Relaxed structures: amorphous SiO2/HfO2 with an oxide layer of 50% Ba and 50% Ti

Each slab has the added oxide between SiO2 below and HfO2 above. Learned potentials melted, quenched and relaxed it. DFT then relaxed only its middle, for up to 12 steps.

A slab (Ba4Hf24O108Si24Ti4), relaxed in r2SCAN:
164
Lattice="10.5 0 0 0 10.5 0 0 0 29" pbc="T T F"
O 7.487 4.775 5.021
O 4.785 4.361 5.13
O 6.222 2.207 5.293
O 2.153 3.563 5.49
O 9.976 4.324 5.455
O 9.567 6.902 5.486
Si 6.265 3.812 5.579
O 1.538 8.068 5.706
O 0.274 1.742 5.78
Si 8.825 5.439 5.784
O 8.296 1.01 5.947
O 9.984 9.557 5.875
O 6.051 10.086 5.853
Si 0.625 3.317 6.024
Si 3.409 4.463 6.013
O 2.889 5.972 6.035
O 4.306 8.141 6.11
Si 10.488 8.053 6.224
Si 6.728 1.001 6.277
Si 9.77 0.587 6.368
Si 2.859 7.511 6.475
Si 5.507 8.925 6.856
O 6.395 3.799 7.2
O 8.242 5.737 7.27
O 6.797 7.999 7.294
O 3.838 4.085 7.547
O 0.604 3.731 7.579
O 6.477 1.127 7.905
O 0.049 7.833 7.876
O 9.853 0.628 7.975
Si 7.15 6.618 8.088
O 2.609 7.785 8.059
Si 5.287 4.387 8.209
O 4.895 9.647 8.175
O 5.663 5.964 8.275
Si 1.282 8.278 8.86
Si 5.862 0.139 9.026
O 1.287 9.891 9.107
Si 0.862 3.571 9.186
Si 0.276 0.626 9.276
O 1.146 1.978 9.454
O 7.798 6.825 9.545
O 5.333 3.556 9.584
O 2.112 4.476 9.724
O 7.205 10.133 9.831
O 10.111 3.982 10.149
O 4.833 0.663 10.159
O 7.555 2.173 10.302
O 1.23 7.665 10.346
O 9.708 0.512 10.509
Si 8.102 0.697 10.698
Si 6.431 3.252 10.734
O 7.139 4.647 10.993
Si 7.706 6.154 11.015
O 3.281 9.135 11.115
Si 2.452 4.962 11.25
O 3.185 6.404 11.406
Si 4.218 10.389 11.454
Si 2.343 7.84 11.557
Si 10.052 4.564 11.707
O 9.173 5.95 11.668
O 6.662 7.035 11.869
O 3.296 3.777 11.958
O 5.675 2.717 12.066
O 1.069 5.051 12.073
O 7.86 0.509 12.281
O 3.481 1.13 12.255
O 5.449 9.802 12.339
Si 4.165 2.608 12.638
O 9.654 3.51 12.845
O 1.789 8.099 13.017
Si 6.691 10.398 13.217
Ti 6.613 7.448 13.641
Ba 0.941 1.748 13.795
O 7.41 9.116 13.916
O 4.03 2.71 14.234
O 6.101 0.93 14.257
O 7.808 6.494 14.373
O 5.16 7.662 14.869
Ba 8.969 4.396 15.294
Ba 2.454 7.597 15.32
O 1.215 3.634 15.463
Ti 4.943 1.611 15.56
Ba 9.119 8.585 15.846
O 10.487 0.494 15.962
O 3.89 0.258 16.158
O 10.423 6.337 16.433
Ti 5.798 8.101 16.556
O 6.372 1.931 16.668
Ti 2.444 3.85 16.681
O 3.235 5.552 16.655
O 6.769 9.577 16.793
O 3.889 2.678 16.916
O 7.034 6.832 16.923
Hf 0.005 0.882 17.844
O 1.6 2.237 17.915
O 4.531 7.932 17.873
O 8.834 2.06 18
Hf 7.104 0.788 18.079
Hf 3.361 0.942 18.055
O 8.754 4.697 18.207
O 8.913 10.008 18.215
O 1.756 10.134 18.233
Hf 0.034 5.919 18.309
O 1.757 4.673 18.358
O 5.166 0.163 18.599
O 5.322 5.148 18.579
Hf 7.228 6.039 18.735
Hf 3.443 6.142 18.686
O 1.55 7.257 18.663
O 9.126 7.165 19.016
O 6.817 2.343 19.54
O 3.592 2.363 19.628
Hf 8.773 3.27 19.717
O 6.761 7.687 19.748
Hf 1.869 8.87 19.849
Hf 5.145 8.976 19.787
O 10.491 2.127 19.945
Hf 1.647 3.27 19.855
Hf 5.231 3.56 19.867
Hf 8.629 8.892 19.871
O 3.599 7.609 20.119
O 10.495 4.707 20.237
O 3.434 4.816 20.315
O 0.009 9.631 20.327
O 3.408 10.131 20.308
O 7.034 10.123 20.26
O 7.115 4.731 20.351
O 1.743 3.592 21.953
O 5.245 3.588 21.952
O 8.74 3.591 21.951
O 1.747 8.841 21.957
O 5.24 8.84 21.951
O 8.742 8.839 21.954
O 1.742 0.869 22.149
O 8.742 0.866 22.148
O 1.743 6.12 22.148
O 5.243 6.117 22.146
O 8.743 6.119 22.148
O 5.24 0.868 22.15
Hf 3.492 5.005 22.434
Hf 6.992 5.005 22.434
Hf 10.492 5.007 22.435
Hf 3.491 10.254 22.439
Hf 6.99 10.255 22.436
Hf 10.492 10.256 22.439
Hf 1.742 2.342 23.538
Hf 5.242 2.342 23.539
Hf 8.741 2.343 23.536
Hf 1.744 7.591 23.54
Hf 5.243 7.592 23.536
Hf 8.743 7.592 23.539
O 3.493 3.637 23.91
O 6.992 3.639 23.912
O 10.489 3.639 23.909
O 3.495 8.887 23.916
O 6.99 8.888 23.91
O 10.491 8.887 23.914
O 3.49 1.196 23.965
O 6.992 1.197 23.96
O 10.491 1.197 23.963
O 3.494 6.444 23.961
O 6.993 6.446 23.96
O 10.493 6.446 23.962

A slab (Ba4Hf24O108Si24Ti4), relaxed in r2SCAN:
164
Lattice="10.5 0 0 0 10.5 0 0 0 29" pbc="T T F"
O 8.751 1.072 5.04
O 0.899 1.515 5.157
O 9.747 3.645 5.248
O 7.981 8.925 5.318
O 6.188 0.344 5.518
O 9.071 6.394 5.524
O 3.649 1.097 5.572
Si 9.928 2.061 5.628
Si 7.746 10.481 5.757
O 7.373 4.471 5.896
Si 8.949 4.845 6.029
Si 2.13 1.106 6.155
Si 8.864 7.868 6.199
O 10.311 8.581 6.278
Si 5.07 1.144 6.37
O 5.533 2.681 6.537
O 1.906 10.106 6.732
Si 6.373 3.944 7.047
O 9.815 1.931 7.257
O 2.064 2.247 7.289
O 8.029 0.079 7.363
O 5.334 5.141 7.388
Si 0.784 9.171 7.415
O 9.45 4.824 7.586
O 8.181 7.773 7.684
O 4.922 0.519 7.87
O 1.421 7.861 8.101
Si 9.256 0.728 8.196
O 7.304 3.575 8.341
O 10.433 10.126 8.427
O 3.167 4.187 8.537
Si 4.35 5.271 8.656
O 3.718 6.763 8.736
Si 2.384 2.801 8.752
Si 8.428 4.613 8.851
Si 7.53 7.547 9.13
Si 2.44 7.506 9.33
Si 4.814 1.088 9.398
O 7.734 5.964 9.393
O 5.985 7.997 9.357
O 3.313 1.731 9.569
O 8.823 1.138 9.67
O 1.094 3.058 9.666
O 5.874 2.145 9.986
O 3.269 8.709 10.048
O 9.134 3.913 10.078
O 5.079 5.103 10.12
O 8.453 8.404 10.128
Si 4.892 8.759 10.338
O 5.172 10.316 10.277
O 1.632 6.62 10.395
Si 10.488 3.463 10.767
Si 9.049 1.024 11.273
Si 6.202 2.149 11.621
Si 9.053 8.52 11.612
O 10.209 2.125 11.655
O 0.461 4.686 11.681
Si 5.468 5.013 11.715
O 9.6 10.059 11.75
Si 0.864 6.276 11.787
O 7.641 1.399 11.945
O 6.438 3.736 11.936
O 10.138 7.357 11.871
O 5.185 8.366 11.865
O 6.407 6.213 12.3
O 5.01 1.579 12.469
O 4.095 4.955 12.597
O 7.846 8.375 12.678
Si 6.332 7.747 12.824
Ba 2.862 2.441 13.034
O 1.727 6.29 13.098
Ti 3.319 5.977 14.085
O 3.495 7.724 14.268
O 6.056 8.037 14.363
O 1.044 1.773 14.74
O 4.632 5.37 15.336
O 0.055 7.69 15.29
O 10.173 4.131 15.504
O 2.148 5.261 15.493
O 4.191 2.602 15.573
O 4.255 10.104 15.614
Ti 4.555 8.302 15.675
Ba 8.104 8.822 15.828
Si 0.449 2.711 15.881
Ba 1.467 9.728 15.886
Hf 0.284 5.992 16.127
Ba 7.518 3.506 16.172
Ti 4.706 1.14 16.609
O 6.398 1.192 16.645
Hf 3.548 4.224 16.574
O 9.727 1.909 16.657
O 5.932 7.836 16.836
O 1.716 2.993 16.945
O 3.108 7.896 16.9
O 9.023 6.435 17.09
O 3.711 0.412 18.18
O 4.012 2.998 18.214
O 6.851 4.96 18.203
O 4.029 5.594 18.227
O 0.926 5.706 18.227
O 8.525 10.349 18.153
O 0.812 0.442 18.313
O 0.643 8.189 18.381
Ti 9.483 1.46 18.474
Hf 5.926 6.756 18.477
Hf 2.582 7.21 18.713
Hf 2.253 1.918 18.767
O 8.223 2.703 18.855
Hf 9.518 7.034 18.903
O 7.559 7.827 19.062
O 0.315 2.791 19.202
O 4.554 8.039 19.253
Hf 4.259 4.288 19.929
Hf 0.68 9.678 19.919
Hf 7.865 9.695 19.922
Hf 4.115 9.867 19.905
Hf 7.378 4.13 19.952
Hf 0.851 4.516 19.965
O 2.39 8.639 20.136
O 2.508 3.313 20.236
O 9.444 5.476 20.237
O 6.006 0.006 20.282
O 5.8 3.112 20.317
O 2.413 0.621 20.421
O 9.46 0.576 20.387
O 2.466 5.84 20.382
O 5.872 5.758 20.411
O 9.552 8.497 20.354
O 0.699 4.611 22.063
O 4.191 4.603 22.06
O 7.692 4.605 22.058
O 0.691 9.86 22.058
O 4.192 9.855 22.056
O 7.696 9.854 22.056
O 0.694 1.888 22.249
O 4.194 1.881 22.253
O 7.696 1.881 22.252
O 0.696 7.136 22.252
O 4.194 7.13 22.255
O 7.695 7.131 22.253
Hf 2.442 0.77 22.538
Hf 5.943 0.768 22.54
Hf 9.446 0.768 22.542
Hf 2.444 6.018 22.547
Hf 5.944 6.017 22.544
Hf 9.446 6.019 22.542
Hf 0.695 3.354 23.644
Hf 4.193 3.353 23.644
Hf 7.695 3.352 23.642
Hf 0.695 8.606 23.642
Hf 4.195 8.604 23.64
Hf 7.696 8.603 23.641
O 2.444 4.647 24.023
O 5.942 4.645 24.016
O 9.441 4.646 24.014
O 2.443 9.898 24.011
O 5.944 9.896 24.013
O 9.443 9.897 24.017
O 2.442 2.204 24.067
O 5.945 2.204 24.066
O 9.446 2.205 24.07
O 2.444 7.458 24.07
O 5.945 7.455 24.067
O 9.446 7.455 24.069

A slab (Ba4Hf24O108Si24Ti4), relaxed in r2SCAN:
164
Lattice="10.5 0 0 0 10.5 0 0 0 30" pbc="T T F"
O 8.5 3.417 5.149
O 6.526 1.433 5.667
Si 7.221 2.867 6.068
O 3.839 0.305 6.237
O 5.876 3.805 6.281
Si 9.366 3.855 6.538
Si 5.399 0.698 6.633
O 9.153 5.465 6.69
O 0.466 3.497 6.758
O 6.089 9.77 6.901
O 1.533 9.385 7.088
Si 2.679 0.043 7.384
O 8.234 2.994 7.42
O 3.312 3.668 7.381
O 7.688 7.738 7.479
O 1.906 1.447 7.616
Si 4.943 3.433 7.592
Si 1.785 3.06 7.683
O 5.182 1.82 7.823
Si 8.811 6.591 7.811
O 10.291 7.312 8.004
Si 6.584 8.789 8.068
Si 1.046 8.331 8.267
O 2.461 7.602 8.71
O 5.242 8.067 8.691
O 3.459 9.999 8.73
O 5.672 4.279 8.771
O 8.081 5.749 9.009
O 7.314 9.8 9.117
O 1.367 3.552 9.18
Si 3.756 8.474 9.262
O 0.505 9.265 9.481
Si 6.883 4.89 9.719
O 6.199 1.393 10.432
O 7.763 3.796 10.53
Si 7.034 0.004 10.582
Si 1.358 4.182 10.655
O 3.597 1.672 10.826
O 10.306 4.564 10.771
O 2.275 5.517 10.781
O 3.713 7.88 10.788
O 6.187 5.741 10.946
Si 0.75 9.848 10.923
O 0.286 0.957 11.163
O 2.265 10.232 11.231
O 8.426 0.328 11.349
Si 5.048 1.959 11.429
Si 8.98 4.131 11.553
O 6.184 9.581 11.627
Si 2.21 1.386 11.665
O 1.753 3.007 11.691
O 5.097 3.534 11.716
Si 3.021 6.68 11.655
O 0.032 8.882 11.988
Si 9.482 1.19 12.204
Si 5.466 5.006 12.239
O 9.119 2.728 12.361
O 4.14 5.901 12.534
O 8.726 5.374 12.551
O 1.983 7.29 12.723
O 5.148 1.211 12.861
Si 5.702 10.199 13.132
O 2.104 1.163 13.295
Si 0.725 8.126 13.266
O 10.016 0.678 13.648
O 6.226 4.948 13.648
O 0.466 4.641 13.833
Si 9.701 5.548 13.917
O 10.078 7.188 13.895
Ba 7.107 7.538 13.922
O 4.779 9.17 13.876
O 7.135 10.39 13.925
Si 1.022 0.425 14.308
O 1.253 9.287 14.283
Ba 2.555 3.621 14.71
O 8.552 5.463 15.053
Ti 6.872 4.592 15.501
O 1.303 1.032 15.733
Hf 7.259 10.422 15.929
O 9.015 9.263 16.132
O 5.196 3.795 16.152
O 3.119 5.714 16.21
O 6.321 8.76 16.2
Ba 3.596 9.337 16.322
O 5.544 0.879 16.391
O 7.641 3.227 16.391
O 6.323 5.996 16.521
O 0.884 4.423 16.676
O 0.827 7.507 17.154
Ti 1.67 5.811 17.285
Ba 10.172 2.353 17.377
Ti 9.703 8.287 17.45
O 7.921 0.942 17.557
Hf 6.109 2.395 17.55
Hf 4.583 5.173 17.595
O 8.452 7.001 17.845
O 4.582 7.198 17.923
Hf 6.452 7.695 17.892
O 4.113 2.752 18.239
O 6.182 4.445 18.842
O 2.779 5.361 18.798
O 6.383 9.434 19.034
O 9.589 9.418 18.956
O 9.675 4.321 19.129
O 2.935 10.249 19.225
Hf 7.949 0.441 19.543
O 6.554 1.913 19.556
Hf 8.231 5.645 19.588
Hf 3.185 1.744 19.665
O 1.395 2.521 19.813
O 6.641 6.971 19.867
O 9.304 1.693 20.15
O 1.508 7.687 20.428
O 9.363 6.886 20.521
Hf 10.315 3.347 20.709
Hf 2.751 5.997 20.713
O 4.043 7.642 20.704
Ti 2.789 9.173 20.743
Hf 5.885 3.529 20.766
Hf 5.921 8.573 20.846
Hf 10.114 8.638 20.805
O 4.391 2.279 21.047
O 7.851 4.484 21.191
O 4.487 4.969 21.216
O 7.995 9.687 21.193
O 1.106 4.922 21.285
O 1.116 10.009 21.285
O 4.501 9.992 21.287
O 2.77 3.512 22.902
O 6.267 3.516 22.904
O 9.773 3.519 22.9
O 2.772 8.764 22.893
O 6.272 8.767 22.897
O 9.771 8.769 22.901
O 2.773 0.79 23.095
O 6.274 0.795 23.09
O 9.773 0.795 23.087
O 2.771 6.038 23.089
O 6.273 6.042 23.092
O 9.77 6.046 23.098
Hf 1.018 4.927 23.384
Hf 4.521 4.923 23.383
Hf 8.022 4.929 23.385
Hf 1.022 10.178 23.379
Hf 4.523 10.177 23.379
Hf 8.023 10.178 23.38
Hf 2.772 2.261 24.486
Hf 6.273 2.26 24.485
Hf 9.773 2.262 24.482
Hf 2.773 7.511 24.477
Hf 6.273 7.514 24.48
Hf 9.773 7.516 24.486
O 1.021 1.112 24.908
O 4.525 1.114 24.907
O 8.023 1.113 24.908
O 1.018 3.554 24.858
O 4.518 3.556 24.862
O 8.024 3.554 24.855
O 1.024 6.365 24.909
O 4.522 6.364 24.903
O 8.02 6.366 24.914
O 1.024 8.806 24.852
O 4.521 8.806 24.851
O 8.021 8.808 24.853

A slab (Ba4Hf24O108Si24Ti4), relaxed in r2SCAN:
164
Lattice="10.5 0 0 0 10.5 0 0 0 29" pbc="T T F"
O 1.021 2.878 5.174
O 8.848 3.365 5.154
O 9.662 0.844 5.305
O 3.728 3.622 5.34
O 8.934 8.699 5.302
O 1.872 5.429 5.361
O 8.555 5.945 5.384
O 5.6 1.878 5.642
O 6.349 4.383 5.636
Si 10.038 2.383 5.694
Si 2.183 3.877 5.77
Si 7.954 4.515 5.901
O 3.03 7.819 5.988
Si 8.817 10.15 6.037
Si 5.149 3.364 6.088
Si 9.135 7.288 6.103
O 4.617 9.996 6.157
O 7.244 10.468 6.153
Si 1.817 6.752 6.316
O 0.26 7.228 6.281
Si 5.798 0.552 6.533
Si 4.233 8.568 6.823
O 5.679 7.827 7.018
O 10.024 2.492 7.322
O 2.139 3.711 7.391
O 8.171 4.303 7.516
O 8.223 7.359 7.462
O 9.385 9.998 7.538
O 4.959 3.397 7.716
O 2.187 6.271 7.828
O 5.723 0.973 8.115
Si 6.803 7.678 8.187
Si 9.48 3.697 8.264
O 3.749 8.803 8.337
O 1.15 9.013 8.335
O 0.044 4.913 8.367
Si 1.66 4.864 8.423
Si 10.202 9.527 8.819
Si 5.202 2.309 8.899
O 6.132 6.566 9.177
O 7.173 8.904 9.165
Si 2.465 8.775 9.313
O 10.341 0.453 9.637
O 3.872 1.889 9.73
O 9.244 2.914 9.677
O 6.204 2.971 10.006
O 1.977 4.59 9.984
O 9.654 8.524 9.967
O 2.307 7.551 10.287
O 2.587 10.116 10.256
Si 8.123 8.532 10.449
Si 10.002 1.728 10.538
Si 3.681 0.66 10.788
Si 6.252 6.678 10.796
O 7.854 7.017 10.997
O 5.137 10.465 10.987
O 0.858 2.487 11.115
Si 1.251 4.061 11.341
Si 6.295 3.731 11.436
O 5.802 5.273 11.399
O 5.519 7.926 11.543
O 7.624 9.586 11.533
O 10.344 4.888 11.771
O 7.847 3.699 11.929
Si 6.01 9.472 11.931
O 9.365 1.255 11.958
O 3.151 1.211 12.214
Ba 1.446 7.83 12.399
O 5.392 3.053 12.59
O 2.266 4.206 12.569
Si 9.126 4.285 12.73
O 1.064 10.279 13.178
Ti 0.117 1.317 13.423
O 6.028 9.887 13.444
Hf 3.585 2.824 13.467
O 9.823 3.219 13.699
O 8.514 5.416 13.754
O 3.354 8.954 13.832
Ti 2.849 0.077 14.033
Ba 7.154 1.539 14.233
O 1.663 2.013 14.316
O 4.224 1.3 14.548
O 3.523 4.165 15.025
O 6.081 5.801 15.018
O 10.006 0.922 15.134
Si 7.678 5.452 15.176
Ba 0.812 4.945 15.357
Ba 5.644 8.609 15.534
Ti 4.492 5.333 15.914
O 8.369 6.696 15.932
O 2.29 0.038 15.969
O 7.784 4.053 16.024
Ti 0.996 1.326 16.144
O 7.188 0.147 16.249
O 3.414 6.695 16.194
O 1.443 3.015 16.698
O 4.53 4.666 17.643
O 4.134 8.782 17.633
O 4.028 1.769 17.829
O 9.694 5.156 17.808
O 9.601 8.73 17.797
O 9.045 1.858 17.894
Hf 8.371 7.066 17.911
O 7.026 8.437 17.915
Hf 7.989 10.226 17.895
Hf 8.177 3.721 18.049
O 1.961 5.318 17.96
Hf 3.092 10.377 17.995
O 1.205 0.946 18.13
Hf 2.815 3.435 18.152
Hf 2.966 7.205 18.274
O 1.792 8.897 18.434
O 7.119 5.591 18.553
O 6.524 3.225 19.095
O 6.759 0.435 19.228
Hf 10.399 1.784 19.413
Hf 0.401 5.202 19.442
Hf 5.282 1.603 19.491
O 1.335 3.333 19.526
Hf 5.446 5.031 19.481
Hf 0.15 8.591 19.501
O 4.204 6.64 19.714
O 1.406 6.929 19.75
O 9.36 6.954 19.82
O 3.82 0.168 19.889
O 4.057 3.486 19.923
O 9.302 3.56 19.871
O 9.606 10.43 19.87
O 0.011 1.702 21.555
O 5.264 1.705 21.574
O 0.012 5.197 21.558
O 5.262 5.204 21.573
O 0.012 8.703 21.556
O 5.265 8.699 21.573
O 7.984 8.698 21.749
O 2.736 1.701 21.761
O 7.983 1.698 21.758
O 2.738 5.198 21.764
O 7.983 5.2 21.752
O 2.739 8.703 21.763
Hf 9.101 3.45 22.036
Hf 9.102 6.949 22.036
Hf 9.1 10.449 22.035
Hf 3.854 3.449 22.059
Hf 3.855 6.951 22.057
Hf 3.853 10.452 22.056
Hf 1.26 1.699 23.144
Hf 1.264 5.196 23.146
Hf 1.263 8.7 23.144
Hf 6.519 1.697 23.156
Hf 6.519 5.199 23.153
Hf 6.521 8.696 23.151
O 10.469 3.448 23.511
O 5.225 3.453 23.533
O 5.223 6.95 23.533
O 10.47 6.95 23.511
O 5.223 10.452 23.528
O 10.467 10.455 23.51
O 2.411 3.446 23.581
O 7.667 3.45 23.569
O 2.41 6.949 23.573
O 7.668 6.949 23.567
O 2.409 10.45 23.577
O 7.667 10.443 23.57

A slab (Ba4Hf24O108Si24Ti4), relaxed in r2SCAN:
164
Lattice="10.5 0 0 0 10.5 0 0 0 29" pbc="T T F"
O 0.058 4.29 5.094
O 0.013 8.662 5.086
O 9.067 2.102 5.202
O 8.322 10.027 5.165
O 1.52 6.485 5.337
O 8.272 7.332 5.359
O 2.578 8.879 5.425
O 6.614 1.457 5.483
O 2.605 4.09 5.459
O 8.034 4.657 5.556
Si 9.034 8.709 5.735
Si 8.101 0.973 5.838
Si 9.26 3.594 5.763
Si 1.323 4.971 5.833
Si 1.286 8.006 5.814
O 4.821 10.1 5.849
O 4.25 2.17 5.943
O 4.728 7.453 5.98
Si 5.319 1.043 6.339
O 4.949 4.838 6.281
Si 3.943 8.838 6.276
Si 3.852 3.66 6.371
Si 8.076 6.075 6.363
Si 5.199 6.271 6.986
O 6.773 6.34 7.247
O 9.481 3.463 7.38
O 9.29 6.03 7.444
O 1.049 8.034 7.427
O 9.126 8.83 7.36
O 8.233 0.871 7.461
O 1.112 4.947 7.462
O 5.707 0.946 7.929
O 3.523 3.583 7.931
O 3.565 8.89 7.855
Si 10.117 4.784 8.084
O 4.507 6.543 8.433
Si 10.39 8.672 8.362
O 0.198 10.294 8.399
Si 7.152 0.854 8.68
O 1.491 1.993 8.708
Si 3.553 7.694 9.022
Si 2.783 2.92 9.262
Si 0.386 1.025 9.417
O 7.388 9.93 9.431
O 2.22 6.878 9.483
O 10.401 5.162 9.629
O 7.218 2.078 9.687
O 9.627 1.881 9.947
O 10.422 8.166 9.891
O 2.293 4.277 10.095
Si 1.443 5.63 10.196
O 3.613 2.113 10.359
O 4.194 8.309 10.41
O 0.877 0.127 10.726
Si 8.307 2.165 11.012
Si 7.565 9.754 11.023
Ba 8.253 6.014 11.127
Si 0.147 9.216 11.231
O 5.65 6.139 11.269
O 6.62 8.536 11.446
O 7.771 3.604 11.529
Si 5.252 7.644 11.498
O 9.053 9.378 11.489
O 7.271 0.699 11.702
O 1.11 6.124 11.684
Ba 5.094 3.666 12.117
Ba 3.102 0.086 12.175
O 9.25 1.728 12.417
O 1.029 8.811 12.459
O 0.168 4.195 13.025
O 4.672 7.979 13.007
Si 0.527 5.765 13.171
O 9.572 6.528 13.403
Ti 7.998 0.745 13.685
O 1.18 1.331 13.761
Ti 10.355 2.542 13.751
O 4.514 5.495 13.921
O 6.245 1.2 14.074
Si 5.122 6.946 14.235
O 1.502 6.267 14.349
O 8.522 9.746 14.257
O 2.786 3.667 14.424
O 6.722 7.013 14.446
O 3.76 1.02 14.574
O 8.842 1.938 14.853
Ti 8.43 6.415 14.921
Ba 0.425 9.114 15.107
Si 5.185 1.423 15.264
O 8.298 4.714 15.289
Hf 2.963 5.287 15.36
Hf 2.234 2.04 15.469
O 0.388 3.12 15.538
O 4.322 7.234 15.636
O 5.163 2.939 15.824
O 9.369 7.124 16.274
Hf 9.07 3.211 16.456
O 5.332 0.513 16.579
O 1.427 0.566 16.6
O 4.104 4.99 17.14
O 1.634 5.4 17.125
O 7.387 2.557 17.433
O 2.591 2.821 17.379
Hf 4.856 6.893 17.611
Hf 5.546 3.542 17.727
O 3.947 8.831 17.665
O 0.97 8.211 17.763
O 9.837 1.92 17.946
O 9.357 4.665 17.905
O 6.408 5.408 17.947
Hf 0.083 6.398 17.881
Ti 5.52 9.863 17.95
O 7.468 10.271 18.069
O 6.362 8.085 18.249
Hf 1.283 1.595 18.306
Hf 2.644 4.689 18.884
Hf 8.187 1.366 19.006
O 3.44 6.713 18.977
Hf 2.418 8.639 18.976
O 8.964 6.917 19.206
O 4.341 3.471 19.325
Hf 7.906 5.055 19.265
Hf 8.122 8.698 19.261
O 1.753 0.115 19.492
O 4.999 10.49 19.469
O 1.264 3.308 19.616
O 9.503 10.024 19.63
O 6.867 3.35 19.744
O 0.992 6.05 19.721
O 7.121 0.821 20.648
O 9.506 1.625 20.731
O 9.283 4.681 20.895
O 1.873 8.703 20.917
O 7.057 5.762 20.993
O 7.229 8.593 21.049
O 3.64 4.976 21.109
O 4.544 8.351 21.19
Hf 0.147 3.145 21.355
Hf 5.131 3.458 21.376
Hf 0.433 10.3 21.39
O 4.437 1.536 21.53
Hf 5.574 10.196 21.458
Hf 0.039 6.407 21.612
O 10.081 8.376 21.727
O 1.46 1.696 21.882
Hf 5.711 6.88 22.138
Hf 8.131 1.381 22.3
O 6.765 2.876 22.422
O 1.075 4.602 22.361
Hf 7.92 4.689 22.518
Hf 2.919 8.516 22.593
O 5.642 4.952 22.824
O 1.623 6.93 22.819
Hf 8.304 8.66 22.759
O 9.227 3.07 22.943
Hf 2.929 5.189 22.924
O 9.452 10.432 22.911
Hf 3.046 1.287 22.963
O 9.003 6.349 23.004
O 6.953 10.338 22.966
O 1.724 10.079 23.123
O 4.237 10.097 23.084
O 3.377 3.237 23.438
O 4.008 6.902 23.357
O 6.77 7.638 23.53

A slab (Ba4Hf24O108Si24Ti4), relaxed in r2SCAN:
164
Lattice="10.5 0 0 0 10.5 0 0 0 29" pbc="T T F"
O 4.976 3.59 5.131
O 7.311 4.863 5.183
O 5.118 6.359 5.191
O 6.064 8.851 5.243
O 5.819 0.955 5.332
O 8.697 2.614 5.437
O 8.28 0.032 5.464
O 0.345 1.408 5.51
O 3.318 1.573 5.609
Si 5.746 4.946 5.647
O 3.46 8.271 5.846
Si 4.845 2.131 5.883
O 9.864 5.05 5.941
Si 5.002 7.804 5.921
Si 6.719 10.214 5.868
Si 9.296 1.217 6.013
Si 8.514 4.124 5.995
Si 1.825 1.175 6.187
O 1.703 10.051 6.193
O 1.164 7.209 6.398
Si 2.095 8.552 6.673
Si 0.31 5.913 6.972
O 5.679 4.941 7.28
O 5.481 2.404 7.393
O 1.847 2.175 7.475
O 7.958 3.794 7.491
O 5.318 7.782 7.521
O 6.62 9.999 7.505
O 9.252 0.925 7.643
O 1.253 4.799 7.705
Si 6.4 3.652 7.964
O 9.771 6.56 7.998
O 2.117 8.838 8.271
Si 1.799 3.466 8.454
Si 5.643 9.071 8.454
O 8.858 8.914 8.672
O 4.357 10.012 8.772
Si 8.956 0.016 8.946
O 3.15 3.827 9.279
Si 9.382 7.489 9.273
Si 2.878 9.738 9.375
O 0.704 2.86 9.509
O 6.516 3.57 9.534
O 10.292 0.266 9.796
O 2.296 0.676 9.849
O 7.689 0.494 9.867
O 6.072 8.447 9.896
O 8.236 6.578 9.983
Si 0.855 1.4 10.185
O 10.474 7.848 10.453
O 3.478 6.088 10.551
O 2.886 8.816 10.686
Si 3.364 4.445 10.815
Si 6.359 3.62 11.117
O 4.849 4.038 11.424
Si 3.164 7.404 11.416
Si 7.352 0.675 11.455
Si 8.096 6.18 11.549
Si 6.02 8.413 11.525
O 6.633 2.122 11.706
O 7.37 4.739 11.749
O 0.683 1.619 11.753
O 2.318 3.962 11.864
O 6.324 9.972 11.951
O 7.119 7.37 12.148
Si 0.168 7.496 12.066
O 9.606 6.19 12.176
O 1.786 7.074 12.242
O 4.601 7.831 12.167
O 8.703 0.58 12.3
Si 10.029 1.338 12.909
O 10.34 8.414 13.296
Ba 2.863 1.09 13.352
O 9.649 2.723 13.563
O 0.38 0.329 13.795
Ba 0.859 4.678 13.894
O 2.89 3.128 14.829
O 8.292 5.579 14.913
Ba 5.675 6.074 14.927
O 2.258 9.219 14.943
Ti 0.428 9.319 15.039
Ba 8.524 2.975 15.817
O 3.935 0.806 15.866
O 10.304 7.816 16.119
O 0.22 0.192 16.241
O 4.603 8.164 16.155
Ti 3.697 2.665 16.312
O 5.213 3.831 16.252
O 0.046 4.437 16.255
Ti 8.741 6.444 16.357
Ti 3.458 9.526 16.356
O 7.227 7.455 16.502
O 2.225 2.82 17.597
O 7.668 5.169 17.606
O 2.099 9.304 17.72
O 1.962 6.057 17.936
O 7.194 2.35 18.023
Hf 5.865 7.982 17.982
O 10.001 2.433 18.067
Hf 0.696 4.324 18.08
O 4.963 6.032 18.087
O 9.874 6.135 18.085
O 4.592 9.745 18.068
O 7.107 9.697 18.057
Hf 0.518 0.665 18.171
O 4.667 2.379 18.203
Hf 5.942 4.174 18.268
Hf 0.66 7.712 18.323
O 9.981 9.437 18.315
Hf 5.995 0.786 18.64
O 7.365 7.569 19.398
O 2.115 0.79 19.457
Hf 3.338 6.023 19.487
Hf 8.578 2.486 19.603
Hf 3.197 2.578 19.585
Hf 8.479 5.85 19.569
Hf 8.476 9.402 19.608
Hf 3.243 9.487 19.607
O 2.131 4.274 19.738
O 2.096 7.781 19.803
O 7.302 4.179 19.887
O 9.894 4.237 19.92
O 4.638 7.858 19.901
O 7.38 0.748 20.044
O 9.884 0.763 20.002
O 4.628 4.253 19.963
O 4.596 0.713 20.125
O 9.86 7.68 20.061
O 3.481 2.493 21.691
O 8.732 2.489 21.69
O 3.483 5.986 21.686
O 8.731 5.991 21.686
O 3.481 9.502 21.683
O 8.729 9.501 21.682
O 0.756 2.491 21.89
O 6.007 2.487 21.88
O 0.753 5.988 21.883
O 6.005 5.984 21.887
O 0.754 9.492 21.88
O 6.003 9.487 21.883
Hf 4.888 0.738 22.172
Hf 10.138 0.741 22.174
Hf 4.888 4.234 22.177
Hf 10.14 4.237 22.178
Hf 4.894 7.736 22.173
Hf 10.141 7.741 22.17
Hf 2.224 2.489 23.277
Hf 7.471 2.485 23.273
Hf 2.226 5.988 23.269
Hf 7.476 5.985 23.271
Hf 2.225 9.492 23.267
Hf 7.476 9.489 23.269
O 3.514 0.741 23.645
O 8.763 0.737 23.647
O 3.516 4.239 23.649
O 8.764 4.24 23.646
O 3.518 7.742 23.639
O 8.768 7.742 23.639
O 1.072 0.738 23.701
O 6.321 0.738 23.698
O 1.075 4.242 23.704
O 6.324 4.233 23.702
O 1.079 7.74 23.692
O 6.329 7.736 23.698
